Relaxed point defects in AlSbHf2Ni2 (I-42d)

Each is one defect in a periodic cell, named by the atoms that it adds and removes. Nearby atoms may have rearranged, and its site needn't be the most stable one. Unless it was free, the lattice is the bulk crystal's, which may come from another functional.

One Ni vacancy (Al10Hf20Ni19Sb10), relaxed in r2SCAN:
59
Lattice="8.9762 2.9921 -5.9843 -2.9921 8.9762 -5.9843 -2.9921 8.9762 5.9843" pbc="T T T"
Al 5.987 9.014 -8.979
Sb 3.02 11.963 -8.978
Ni 4.489 7.499 -7.48
Ni 1.493 10.441 -7.48
Ni 4.494 13.486 -7.489
Hf 5.981 8.976 -6.062
Sb 6.014 5.985 -5.984
Hf -0.082 9.039 -6.005
Al 2.965 8.976 -5.986
Sb 0.009 11.978 -5.993
Al 2.993 14.954 -5.984
Hf 2.996 5.986 -5.906
Hf 2.997 11.969 -5.91
Hf 2.997 17.935 -5.907
Ni 4.468 4.488 -4.491
Ni 1.512 7.485 -4.5
Ni 4.464 10.473 -4.497
Ni 1.512 13.46 -4.476
Ni 4.473 16.456 -4.48
Ni 1.528 19.459 -4.486
Hf -2.91 9.088 -3.184
Hf 2.996 2.993 -3.08
Hf 2.994 8.98 -3.071
Hf -2.99 14.977 -3.067
Hf 2.993 14.965 -3.068
Al 2.984 5.984 -2.991
Sb 0.006 8.964 -2.984
Sb 5.989 8.974 -2.998
Hf -0.087 11.906 -2.974
Al 2.964 11.97 -2.992
Sb 0.001 14.94 -2.988
Hf 0.003 5.977 -2.914
Hf 5.967 5.98 -2.92
Al -3.042 12.022 -2.933
Hf 5.976 11.969 -2.944
Hf 0.002 17.95 -2.916
Ni 1.488 4.502 -1.485
Ni -1.505 7.459 -1.504
Ni 4.484 7.46 -1.496
Ni 1.483 10.503 -1.501
Ni -1.494 13.442 -1.495
Ni 4.49 13.441 -1.49
Ni -4.485 16.484 -1.495
Hf 2.992 5.988 -0.073
Al 5.933 11.914 -0.059
Hf 2.974 11.97 -0.077
Al -0.003 5.943 0.002
Sb -2.991 8.978 -0.04
Sb 2.992 8.984 0.002
Hf -2.993 11.97 -0.048
Al -0.007 11.965 -0.023
Sb -2.989 14.979 -0.001
Hf -0.004 8.963 0.087
Hf 0.083 2.878 0.193
Ni -1.464 4.476 1.492
Ni 1.478 7.479 1.5
Ni -1.476 10.47 1.496
Al -0.001 8.982 3.014
Sb -2.989 11.963 3.033
